Relaxed surfaces of SrBaAuSb (P4/nmm)

Miller indices refer to the conventional cell with roughly a = 5.7 Å, c = 8.1 Å. A slab's termination, or an adsorbate's site, needn't be the most stable one. Unless it was free, the lattice is the bulk crystal's, which may come from another functional.

A (101) slab (6 Au, 6 Ba, 6 Sb and 6 Sr atoms), relaxed in r2SCAN:
24
Lattice="5.6979 0 0 0 9.9002 0 0 0 29.8913" pbc="T T F"
Au 1.424 0.767 8.239
Ba 4.273 2.327 8.992
Sr 1.424 7.603 9.226
Sb 1.424 4.355 10.171
Sb 4.273 8.916 10.247
Ba 1.424 0.92 11.479
Sr 4.273 5.756 11.488
Au 4.273 2.599 12.548
Au 1.424 7.38 12.532
Sr 1.424 4.19 13.721
Ba 4.273 9.082 13.795
Sb 4.273 5.642 14.878
Sb 1.424 1.041 15.013
Ba 1.424 7.501 16.097
Sr 4.273 2.493 16.171
Au 1.424 4.084 17.343
Au 4.273 9.203 17.359
Sr 1.424 0.926 18.403
Ba 4.273 5.762 18.412
Sb 1.424 7.667 19.644
Sb 4.273 2.327 19.72
Sr 4.273 8.98 20.666
Ba 1.424 4.356 20.899
Au 4.273 5.916 21.652

A (101) slab (6 Au, 6 Ba, 6 Sb and 6 Sr atoms), relaxed in r2SCAN:
24
Lattice="5.6979 0 0 0 9.9002 0 0 0 29.6664" pbc="T T F"
Au 4.273 2.656 8.227
Sr 1.424 3.985 9.003
Ba 4.273 9.361 8.952
Sb 4.273 5.844 9.898
Sb 1.424 0.889 10.302
Sr 4.273 2.593 11.347
Ba 1.424 7.414 11.407
Au 1.424 4.063 12.387
Au 4.273 9.234 12.461
Ba 4.273 5.874 13.612
Sr 1.424 0.849 13.687
Sb 4.273 2.466 14.719
Sb 1.424 7.558 14.948
Sr 4.273 9.175 15.979
Ba 1.424 4.151 16.055
Au 1.424 0.79 17.205
Au 4.273 5.962 17.28
Ba 4.273 2.61 18.26
Sr 1.424 7.431 18.319
Sb 4.273 9.135 19.364
Sb 1.424 4.18 19.769
Ba 1.424 0.664 20.715
Sr 4.273 6.039 20.664
Au 1.424 7.368 21.439

A (100) slab (6 Au, 6 Ba, 6 Sb and 6 Sr atoms), relaxed in r2SCAN:
24
Lattice="5.6979 0 0 0 8.0961 0 0 0 30.0448" pbc="T T F"
Ba 1.424 4.079 7.873
Sb 4.273 6.207 7.864
Sr 1.424 8.037 8.014
Au 4.273 1.872 8.135
Sb 1.424 1.879 10.726
Ba 4.273 4.046 10.726
Au 1.424 6.117 10.663
Sr 4.273 8.071 10.751
Sr 1.424 0.003 13.595
Au 4.273 1.913 13.618
Ba 1.424 4.041 13.589
Sb 4.273 6.221 13.607
Sb 1.424 1.875 16.438
Au 1.424 6.183 16.427
Sr 4.273 8.094 16.45
Ba 4.273 4.055 16.456
Sr 1.424 0.026 19.294
Ba 1.424 4.05 19.319
Sb 4.273 6.217 19.319
Au 4.273 1.979 19.381
Au 1.424 6.224 21.909
Sr 4.273 0.059 22.031
Sb 1.424 1.889 22.181
Ba 4.273 4.017 22.172

A (201) slab (8 Au, 8 Ba, 8 Sb and 8 Sr atoms), relaxed in r2SCAN:
32
Lattice="5.6979 0 0 0 17.1655 0 0 0 27.9583" pbc="T T F"
Au 1.424 1.389 8.3
Ba 4.273 3.033 8.567
Sb 1.424 5.216 9.31
Sr 4.273 6.9 9.957
Sr 1.424 15.942 10.022
Au 1.424 8.807 10.694
Sb 4.273 0.282 10.768
Ba 4.273 11.03 11.174
Ba 1.424 2.414 11.45
Sb 1.424 13.121 11.761
Au 4.273 4.356 12.001
Sr 1.424 6.167 12.64
Sr 4.273 14.826 12.795
Sb 4.273 8.011 13.103
Au 1.424 16.639 13.46
Ba 1.424 10.061 13.807
Ba 4.273 1.43 14.151
Au 4.273 12.018 14.498
Sb 1.424 3.48 14.855
Sr 1.424 13.831 15.164
Sr 4.273 5.324 15.319
Au 1.424 7.136 15.957
Sb 4.273 15.536 16.197
Ba 4.273 9.077 16.508
Ba 1.424 0.462 16.784
Sb 1.424 11.209 17.19
Au 4.273 2.685 17.264
Sr 4.273 12.715 17.937
Sr 1.424 4.591 18.001
Sb 4.273 6.276 18.648
Ba 1.424 8.458 19.391
Au 4.273 10.103 19.659

A (112) slab (8 Au, 8 Ba, 8 Sb and 8 Sr atoms), relaxed in r2SCAN:
32
Lattice="8.0581 0 0 0 11.4228 0 0 0 24.5758" pbc="T T F"
Sb 4.029 11.34 7.902
Ba 2.044 2.894 8.027
Ba 6.014 2.894 8.027
Sb 4.029 5.816 8.073
Sr 2.08 8.562 8.093
Sr 5.978 8.562 8.093
Au 0 11.4 8.221
Au 0 5.8 8.307
Sb 0 8.5 10.738
Au 4.029 8.495 10.736
Au 4.029 2.992 10.798
Ba 2.033 0.026 10.865
Ba 6.025 0.026 10.865
Sb 0 2.996 10.918
Sr 2.03 5.747 10.858
Sr 6.028 5.747 10.858
Sr 1.999 2.887 13.717
Sr 6.059 2.887 13.717
Sb 4.029 5.638 13.658
Ba 1.996 8.609 13.711
Ba 6.062 8.609 13.711
Au 0 0.14 13.839
Sb 4.029 0.134 13.838
Au 0 5.642 13.778
Au 4.029 2.835 16.269
Au 4.029 8.657 16.355
Sr 1.949 0.072 16.483
Sr 6.109 0.072 16.483
Sb 0 2.818 16.503
Ba 1.985 5.74 16.549
Ba 6.073 5.74 16.549
Sb 0 8.717 16.674
